Crystal record: ScZrPd6 (P4/mmm)

ScZrPd6 was derived from ScZrRh6 (P4/mmm; itself a constructed crystal) by replacing Rh by Pd.

The geometry is from r2SCAN (500 eV cutoff) under symmetry constraints. Single-point runs followed with the hybrid HSE06. Values from PBEsol follow a separate relaxation.

Computing times, on virtual CPUs of a shared AMD EPYC server
Method | k-points | One run
r2SCAN | 7×7×10 | 78 s on 1 CPU
PBEsol | 7×7×10 | 49 s on 1 CPU
r2SCAN+SOC | 7×7×10 | 84 s on 2 CPUs
HSE06 | 6×6×8 | 54 s on 6 CPUs
HSE12 | 6×6×8 | 54 s on 6 CPUs
One run is the wall time to compute the 8-atom cell from scratch, at fixed geometry with those k-points, plus any analysis of its bands, orbitals and charges, which differs between methods.

The resistivity is only the part that phonons cause in a perfect, ordered crystal, by the Boltzmann equation with harmonic phonons and no thermal expansion. In tests, half of 74 compounds measured 1.1 to 2 times r2SCAN's value, or 1.2 to 2.1 times PBEsol's, in part from their defects. A quarter measured more, carbides often several times as much, and a few about a third less than was computed. The mean over directions is the inverse of the mean conductivity, and is near a polycrystal's value. HSE06 tends to make a metal's bands too wide and its moments too large, so a GGA is often nearer to measurement. The density of states is a broadened average over interpolated bands, and can be 20% or more from the value at the Fermi level itself.

The crystal is tetragonal, P4/mmm (No. 123), with a = 5.628 Å, c = 3.993 Å. Its sites are Sc 1a (0, 0, 0); Zr 1c (1/2, 1/2, 0); Pd 2f (0, 1/2, 0), 4k (0.250, 0.250, 1/2).

Property | r2SCAN | HSE06 | PBEsol
Formation energy (eV/atom) | −0.893 | n/a | −0.884
Volume per atom (Å³) | 15.81 | n/a | 15.46
Resistivity from phonons at 300 K (mean over directions), in μΩ cm | 7.2 | n/a | 8.5
Bulk modulus (GPa) | n/a | n/a | 183
Density of states at E_F (states/eV per atom) | 0.25 | 0.15 | 0.37
Shear modulus (GPa) | n/a | n/a | 85

It has no band gap in r2SCAN. It has none in HSE06 or HSE12 either.

At 0 K, r2SCAN finds no imaginary vibration in a supercell of 96 atoms.